Relaxed structures: amorphous B67Si18C15 at 2.630 g/cm³

A learned potential made each cell by melting and quenching, and DFT then relaxed it at 0 K.

A cell of the glass, at a fixed density (B66C15Si18), relaxed in r2SCAN+rVV10:
99
Lattice="9.5952 0 0 0 9.5952 0 0 0 9.5952" pbc="T T T"
B 0.4 7.556 0.136
B 5.853 7.594 0.549
B 5.661 0.451 0.628
B 8.889 2.182 0.663
B 4.69 6.331 0.686
B 5.503 3.446 0.824
B 2.097 7.435 0.823
B 9.213 9.007 0.915
Si 7.649 3.723 1.044
B 4.687 1.816 1.086
B 2.224 0.775 1.261
B 4.488 4.753 1.342
Si 1.84 5.56 1.437
C 5.629 8.784 1.498
Si 8.572 7.138 1.677
B 8.74 0.872 1.787
B 0.612 1.889 1.879
B 0.728 0.188 1.972
C 3.437 1.688 2.046
B 2.056 8.698 1.973
C 3.143 4.428 2.111
B 2.589 3.003 2.332
Si 6.216 2.381 2.416
B 3.378 0.111 2.497
B 0.239 5.559 2.634
B 8.405 4.544 2.742
B 4.674 8.496 2.682
Si 6.749 9.071 2.912
C 7.563 1.122 2.953
C 1.2 2.77 3.005
Si 4.806 6.497 2.993
B 0.349 3.991 3.423
B 1.066 8.865 3.414
B 3.526 4.969 3.621
B 7.518 7.44 3.615
B 3.446 1.378 3.674
B 6.977 4.716 3.811
Si 0.038 7.249 3.834
C 6.499 6.232 3.86
B 4.194 9.397 3.993
B 5.731 3.55 4.122
B 1.848 1.957 4.311
B 8.497 3.776 4.272
B 1.066 5.509 4.298
B 7.881 1.629 4.506
B 6.166 2 4.632
C 4.238 3.946 4.636
Si 2.563 8.285 4.631
B 1.205 0.358 4.73
B 4.743 1.226 4.838
B 2.582 6.291 4.834
B 3.467 2.545 4.919
C 0.216 4.364 5.099
B 7.182 3.205 5.162
B 8.348 7.916 5.277
Si 6.398 6.996 5.621
Si 8.935 0.267 5.668
Si 1.414 3.187 5.995
Si 4.746 9.12 5.988
B 4.351 4.496 6.15
B 3.852 1.563 6.353
B 3.333 5.929 6.386
C 8.203 6.771 6.36
Si 2.182 0.376 6.506
Si 8.716 4.973 6.566
C 7.25 3.708 6.682
B 5.159 5.968 6.824
B 2.776 4.269 7.001
B 5.843 4.327 7.144
B 4.169 3.185 7.369
B 9.556 0.606 7.627
B 4.868 1.537 7.713
B 0.845 2.208 7.713
B 4.055 6.848 7.746
C 7.466 2.701 7.881
B 2.472 6.356 7.98
Si 8.378 7.655 7.954
B 6.49 1.515 8.051
B 8.848 2.068 8.449
Si 4.762 8.737 8.363
B 1.646 9.496 8.366
C 2.2 4.934 8.516
B 2.953 3.547 8.639
Si 0.328 4.739 8.7
B 1.842 7.772 8.721
Si 5.865 5.61 8.771
B 6.698 8.448 8.775
B 0.01 9.028 8.838
C 1.976 2.351 8.943
B 6.446 3.556 8.904
B 4.661 2.709 9.047
C 6.832 0.437 9.146
B 4.077 0.932 9.185
C 2.476 0.945 9.304
B 3.44 7.13 9.32
B 0.56 2.887 9.385
B 7.276 6.835 9.389
B 8.871 6.28 9.453
B 8.33 0.639 9.557

A cell of the glass, at a fixed density (B68C15Si18), relaxed in r2SCAN+rVV10:
101
Lattice="9.6443 0 0 0 9.6443 0 0 0 9.6443" pbc="T T T"
B 2.247 2.067 0.02
C 1.667 6.783 0.248
B 2.86 5.775 0.286
B 6.445 9.134 0.253
B 7.586 7.835 0.393
Si 2.393 8.514 0.471
Si 4.183 1.746 0.598
Si 0.35 0.284 0.693
B 8.001 9.417 0.901
B 6.896 2.6 0.994
B 7.015 6.09 0.956
B 5.102 0.051 1.156
B 5.325 3.897 1.446
B 6.701 0.7 1.595
B 2.55 2.186 1.736
B 8.279 3.45 1.672
B 8.32 6.977 1.709
Si 0.664 6.839 1.828
B 2.216 3.788 1.905
B 3.076 5.144 1.873
B 3.927 8.561 1.85
B 0.846 1.539 2.219
B 6.01 5.291 2.209
Si 4.392 6.622 2.236
B 3.858 3.425 2.271
B 7.858 5.362 2.307
B 9.378 4.354 2.417
B 1.306 4.991 2.675
B 2.477 9.129 2.665
B 9.348 2.616 2.842
C 2.134 1.047 2.888
Si 7.35 1.998 2.919
C 1.461 7.99 3.206
Si 5.11 9.508 3.187
Si 7.706 7.17 3.642
B 6.923 5.133 3.662
Si 2.409 6.432 3.738
B 3.963 3.004 3.936
B 5.698 6.211 3.89
B 0.099 3.958 4.065
Si 9.154 0.937 4.159
B 2.662 1.791 4.204
B 5.863 7.994 4.19
B 4.314 1.268 4.363
C 1.541 4.836 4.419
B 0.482 8.459 4.423
B 4.35 6.932 4.527
C 6.799 2.594 4.598
C 7.278 4.044 4.746
B 2.579 3.603 4.885
B 5.29 2.534 5.024
C 9.001 7.4 5.004
C 8.724 4.143 5.23
B 6.368 5.126 5.299
C 7.78 1.703 5.419
B 4.286 3.963 5.427
B 3.126 0.758 5.544
Si 0.098 5.672 5.594
B 6.451 8.525 5.68
B 2.084 2.14 5.826
B 4.706 5.632 5.812
Si 1.857 8.879 5.837
C 4.694 1.243 6.024
B 7.368 0.322 6.122
B 3.649 7.018 6.057
B 8.109 8.24 6.101
B 8.495 2.902 6.341
B 3.084 3.386 6.549
B 5.667 0.153 6.623
C 6.241 5.883 6.561
B 4.759 2.811 6.71
B 2.121 7.006 6.936
B 6.699 7.291 6.905
B 3.385 1.726 6.989
Si 0.515 2.125 6.998
C 1.065 5.776 7.28
B 8.609 9.456 7.274
B 3.773 6.315 7.465
B 0.544 0.091 7.726
B 7.56 3.512 7.687
B 6.485 4.918 7.731
Si 4.751 8.319 7.725
B 1.8 8.544 7.784
B 5.798 3.347 7.931
Si 2.199 4.367 7.959
B 9.33 6.009 7.997
Si 6.936 0.555 8.223
Si 8.396 7.726 8.152
B 1.104 7.049 8.427
B 2.996 1.003 8.47
B 8.04 5.095 8.493
C 3.151 9.055 8.53
B 1.15 1.308 8.714
C 3.763 5.403 8.737
B 6.454 7.304 8.744
B 1.001 3.015 8.847
B 6.982 2.378 8.856
B 5.212 4.699 9.029
C 6.544 5.75 9.143
Si 8.8 3.495 9.378
B 5.539 3.076 9.63

A cell of the glass, at a fixed density (B66C15Si18), relaxed in r2SCAN+rVV10:
99
Lattice="9.5952 0 0 0 9.5952 0 0 0 9.5952" pbc="T T T"
B 1.911 7.493 0.297
B 7.712 6.436 0.395
B 9.267 2.286 0.505
B 6.209 8.918 0.47
Si 7.534 4.363 0.658
Si 4.282 1.619 0.94
B 0.874 4.826 0.908
B 3.518 7.693 0.906
B 8.769 9.01 0.852
C 9.331 3.744 1.013
B 0.397 0.818 1.122
B 0.58 6.661 1.075
B 4.549 9.21 1.118
Si 5.052 6.219 1.185
B 8.193 0.999 1.313
C 8.693 7.418 1.252
B 2.277 4.182 1.947
B 3.971 4.732 2.124
B 1.979 7.275 2.057
B 2.461 2.313 2.245
B 5.962 8.79 2.214
C 1.382 1.067 2.327
B 5.587 2.229 2.365
B 6.824 3.485 2.406
B 1.155 5.685 2.437
C 5.614 7.219 2.707
B 7.222 1.754 2.831
B 4.021 2.746 2.823
Si 9.021 3.925 2.828
B 4.378 8.194 2.755
B 2.775 5.691 2.888
B 7.383 0.016 2.971
B 5.241 3.855 2.954
Si 8.298 7.002 3.015
Si 1.671 8.979 3.188
B 1.148 2.254 3.346
B 5.904 0.768 3.36
C 9.479 5.617 3.384
B 6.571 4.613 3.65
B 6.443 6.381 3.801
B 2.82 2.337 4.022
C 8.168 8.7 4.029
B 7.679 3.07 4.114
C 3.443 8.61 4.053
B 9.536 2.924 4.473
B 3.219 5.724 4.515
B 0.112 8.931 4.511
B 3.587 0.645 4.612
C 5.164 0.812 4.753
Si 5.027 5.079 4.898
B 0.009 5.437 4.894
B 7.569 7.322 4.949
B 2.88 7.352 4.906
Si 2.503 3.898 5.26
Si 0.515 1.233 5.427
C 0.585 4.103 5.414
B 5.988 6.98 5.549
Si 4.941 8.733 5.53
B 2.48 1.5 5.643
B 0.487 7.736 5.597
C 8.888 6.604 5.739
B 7.015 2.852 5.791
B 5.56 1.869 5.875
Si 8.247 9.465 5.856
B 5.463 3.621 6.194
C 1.92 7.66 6.151
B 6.996 1.315 6.675
C 2.819 2.603 6.823
Si 7.225 5.98 6.76
Si 2.463 9.368 6.822
B 4.405 2.549 7.125
B 6.874 4.058 7.117
B 2.147 6.483 7.142
Si 0.686 4.062 7.209
B 9.107 6.532 7.359
B 5.369 1.058 7.466
B 7.857 2.627 7.518
Si 5.041 7.25 7.479
B 4.396 9.205 7.522
B 0.5 0.574 7.598
C 3.576 6.225 7.734
C 0.823 5.826 7.785
B 9.521 2.266 7.987
B 5.252 3.862 7.973
B 1.867 2.723 8.179
Si 8.431 8.861 8.223
B 7.775 6.954 8.398
B 6.813 1.469 8.486
B 4.061 4.957 8.454
B 6.726 3.285 8.75
B 5.216 2.279 8.757
B 0.935 1.579 9.112
B 4.874 8.5 9.107
B 3.141 6.462 9.244
B 6.217 7.29 9.197
Si 0.993 9.111 9.24
B 1.329 5.939 9.259
Si 2.55 4.146 9.528
C 7.391 0.302 9.568

A cell of the glass, at a fixed density (B68C15Si18), relaxed in r2SCAN+rVV10:
101
Lattice="9.6443 0 0 0 9.6443 0 0 0 9.6443" pbc="T T T"
B 0.822 7.912 0.034
Si 8.798 2.316 0.169
B 8.874 5.39 0.189
Si 5.279 8.231 0.406
Si 1.018 3.694 0.501
B 2.121 5.427 0.558
C 0.724 9.419 0.588
B 5.578 0.642 0.684
B 2.891 1.495 0.683
Si 7.023 4.883 0.807
Si 3.904 4.562 0.996
B 9.344 6.898 0.993
B 4.006 0.225 1.328
B 1.521 6.84 1.31
B 0.48 5.423 1.493
B 1.81 0.474 1.594
B 1.84 2.291 1.792
B 3.56 2.74 1.753
Si 5.886 6.585 1.847
Si 9.197 8.651 1.947
B 6.527 1.626 1.996
B 7.99 2.367 1.991
B 4.873 1.505 2.207
B 6.807 3.594 2.444
B 7.833 0.481 2.487
C 4.515 5.477 2.512
B 3.069 8.941 2.586
B 2.078 7.539 2.739
Si 6.313 8.505 3.044
B 4.595 9.572 2.962
B 5.267 4.2 3.12
B 1.04 1.615 3.188
B 1.693 0.008 3.334
B 9.002 1.778 3.295
B 4.203 2.777 3.314
Si 0.096 4.893 3.399
C 0.855 8.358 3.407
B 8.296 3.428 3.454
Si 2.95 5.909 3.543
B 2.291 2.858 3.59
B 5.041 1.292 3.977
C 1.761 4.338 4.084
B 8.01 0.542 4.212
B 6.719 4.294 4.164
B 3.467 0.17 4.316
B 9.452 7.888 4.354
B 1.945 1.182 4.643
C 9.18 6.384 4.558
B 3.531 1.957 4.653
B 8.221 2.144 4.822
C 6.33 7.678 4.801
Si 7.389 6.06 4.926
B 6.519 1.266 5.002
Si 4.767 4.32 5.066
C 8.631 8.998 5.121
C 3.795 5.914 5.253
B 7.021 8.983 5.276
B 6.897 3.083 5.423
Si 4.641 7.485 5.399
C 3.479 8.866 5.582
B 1.334 4.418 5.67
B 0.491 6.168 5.815
B 9.333 0.516 5.922
B 1.996 8.626 6.04
C 1.261 0.462 6.055
B 3.851 2.769 6.071
B 2.631 5.982 6.289
C 6.688 0.436 6.405
B 8.922 2.284 6.372
C 1.542 7.177 6.524
B 5.502 3.058 6.581
B 2.47 3.54 6.67
B 9.479 4.711 6.744
B 7.801 4.943 6.699
B 8.012 9.015 6.666
B 0.689 3.203 6.877
B 4.143 9.064 7.02
B 8.035 1.003 7.121
B 7.043 3.495 7.148
B 6.56 5.947 7.199
B 5.617 0.094 7.483
Si 4.228 1.656 7.715
B 2.697 4.857 7.704
Si 1.208 1.242 7.81
Si 4.7 5.681 7.94
B 0.987 7.006 8.05
Si 7.479 7.621 8.018
B 7.536 2.228 8.306
B 5.912 3.002 8.334
B 1.947 3.197 8.313
B 0.098 5.458 8.271
Si 3.764 7.776 8.489
C 1.68 5.571 8.618
B 8.18 0.425 8.714
B 5.955 1.293 8.84
C 2.733 1.851 8.779
B 9.094 6.956 8.92
B 6.631 9.321 9.048
C 0 0.691 9.263
B 5.432 4.325 9.309
B 2.211 6.948 9.336

A cell of the glass, at a fixed density (B66C15Si18), relaxed in r2SCAN+rVV10:
99
Lattice="9.5952 0 0 0 9.5952 0 0 0 9.5952" pbc="T T T"
B 0.489 3.868 0.141
B 9.3 5.548 0.136
Si 5.618 5.346 0.473
B 1.37 5.489 0.464
B 2.415 8.087 0.502
B 6.861 0.819 0.659
B 2.79 6.443 0.703
B 0.722 8.683 1.048
Si 3.518 0.021 1.186
C 8.272 6.101 1.235
Si 8.289 7.946 1.177
C 5.406 0.43 1.526
B 3.935 5.612 1.556
Si 9.319 2.88 1.688
B 7.158 4.996 1.754
Si 3.252 3.736 1.85
B 7.656 1.816 2.101
B 2.073 5.874 2.155
Si 1.035 0.581 2.34
Si 4.889 2.157 2.486
B 7.733 3.639 2.574
B 0.65 8.127 2.626
Si 5.41 5.733 2.925
B 7.573 8.538 2.934
B 5.928 9.257 2.867
B 2.826 0.575 2.987
B 1.642 4.419 2.992
Si 7.969 6.438 3.093
C 1.745 7.128 3.136
B 9.144 1.366 3.311
B 6.624 2.674 3.409
B 7.582 0.611 3.497
B 9.477 3.888 3.497
B 6.224 7.595 3.538
B 9.121 9.135 3.672
C 3.772 1.522 3.836
Si 2.915 8.411 3.915
B 1.49 3.175 4.035
B 4.935 8.473 4.092
C 0.11 2.431 4.328
B 4.962 0.573 4.363
B 8.828 5.251 4.375
Si 1.042 6.296 4.624
B 6.607 1.241 4.724
B 2.852 2.33 4.783
B 2.306 4.568 4.755
Si 4.314 4.889 4.923
C 6.601 2.77 5.082
B 6.012 7.709 5.421
C 7.893 5.171 5.637
Si 9.228 8.747 5.678
C 9.35 2.188 5.78
B 5.255 3.373 5.88
B 5.312 0.827 6.036
B 7.081 3.916 6.044
C 1.036 7.507 6.047
B 7.779 2.119 6.127
B 5.048 6.361 6.106
B 6.934 6.388 6.103
B 2.286 8.575 6.082
B 1.888 0.677 6.23
B 1.35 4.682 6.242
C 0.348 0.819 6.276
C 2.815 1.969 6.306
Si 4.223 8.177 6.374
B 7.445 8.093 6.485
C 4.37 1.991 6.667
B 9.182 4.961 6.687
B 0.351 3.361 6.765
B 6.021 9.063 6.787
B 2.066 3.157 7.073
B 0.866 6.265 7.069
B 6.032 4.192 7.388
B 4.516 3.43 7.536
B 5.943 5.835 7.47
C 7.554 1.697 7.618
B 4.488 6.772 7.805
B 7.422 6.774 7.759
C 3.107 4.033 7.875
Si 9.278 1.09 7.997
B 7.384 3.299 8.068
B 8.89 5.942 8.054
Si 2.596 9.267 8.096
B 8.88 4.111 8.337
Si 2.717 5.789 8.269
B 6.925 8.389 8.267
B 4.752 1.901 8.379
B 0.607 2.835 8.407
B 5.153 8.472 8.353
B 6.496 1.719 8.761
B 5.748 3.335 8.821
B 0.686 6.627 8.754
B 5.937 6.909 8.809
B 1.077 8.237 9.032
B 3.389 1.174 9.139
Si 2.491 2.975 9.326
B 5.113 0.393 9.365
B 9.296 9.205 9.403
C 7.699 9.158 9.466

A cell of the glass, at a fixed density (B68C15Si18), relaxed in r2SCAN+rVV10:
101
Lattice="9.6443 0 0 0 9.6443 0 0 0 9.6443" pbc="T T T"
C 3.984 3.117 0.019
B 5.465 3.98 0.049
B 2.286 7.33 0.322
Si 1.122 0.594 0.42
C 9.135 9.484 0.489
B 3.952 0.055 0.576
B 9.424 3.384 0.712
B 0.853 6.504 0.722
B 5.654 0.738 0.908
Si 7.185 6.651 0.895
B 1.262 2.535 1.132
B 2.723 3.431 1.249
B 3.737 6.913 1.302
B 2.997 8.492 1.475
B 4.245 2.616 1.571
B 8.286 0.009 1.721
C 4.29 1.111 1.652
B 6.236 4.022 1.69
C 6.777 0.302 1.842
B 7.91 3.462 1.799
Si 2.509 5.378 2.018
B 7.426 5.273 2.327
C 0.801 5.99 2.278
B 4.413 7.816 2.499
Si 6.31 8.311 2.47
Si 9.507 4.394 2.67
C 5.183 3.375 2.803
B 4.27 6.154 2.833
C 2.231 9.156 2.842
Si 1.153 1.132 2.929
Si 7.342 1.776 2.896
B 3.587 3.656 2.861
Si 3.996 0.091 3.147
B 8.945 0.482 3.19
B 5.601 4.982 3.186
B 0.192 6.969 3.446
B 8.679 8.36 3.484
B 8.166 6.47 3.584
C 5.865 2.493 3.907
B 1.95 8.218 4.077
B 7.121 7.855 4.185
B 2.711 3.663 4.34
B 0.913 3.93 4.356
B 1.564 2.341 4.524
Si 3.423 6.849 4.624
C 6.341 4.926 4.693
B 8.527 9.51 4.679
B 6.705 3.426 4.824
B 0.378 8.091 4.798
Si 4.7 1.346 4.906
B 7.276 6.242 5.011
B 9.12 6.277 5.089
B 2.209 5.122 5.247
B 3.071 2.313 5.411
B 0.372 4.959 5.585
B 6.339 7.59 5.745
C 8.14 0.628 5.911
B 0.3 3.105 5.854
Si 8.073 2.498 5.982
B 3.383 3.988 6.005
C 4.798 6.909 6.033
B 1.529 1.744 6.182
Si 5.124 4.967 6.207
Si 1.374 9.282 6.235
B 6.728 9.579 6.221
B 0.033 7.504 6.394
C 5.373 0.675 6.461
B 7.89 6.785 6.615
Si 1.498 6.249 6.947
B 2.849 2.623 7.161
B 0.587 4.497 7.246
B 6.983 8.278 7.335
B 8.137 0.068 7.382
B 2.32 4.213 7.425
B 4.271 7.611 7.359
B 4.557 9.333 7.361
B 1.151 2.889 7.531
B 2.916 8.851 7.53
B 8.68 8.001 7.668
B 5.053 1.426 7.841
B 7.518 3.18 7.82
Si 7.858 5.237 7.927
B 6.056 4.295 7.986
B 2.713 7.283 8.244
C 5.664 8.266 8.243
C 3.724 2.109 8.375
B 7.485 1.41 8.465
B 3.555 0.537 8.605
B 6.246 2.769 8.866
B 8.944 0.896 8.966
C 6.096 1.245 9.071
B 0.532 2.309 9.065
B 5.34 7.025 9.071
B 5.245 9.551 9.058
Si 3.11 4.657 9.166
B 6.05 5.544 9.173
B 8.44 2.566 9.269
Si 0.049 5.036 9.25
B 3.783 6.459 9.307
B 2.505 9.024 9.416
Si 9.04 7.719 9.594
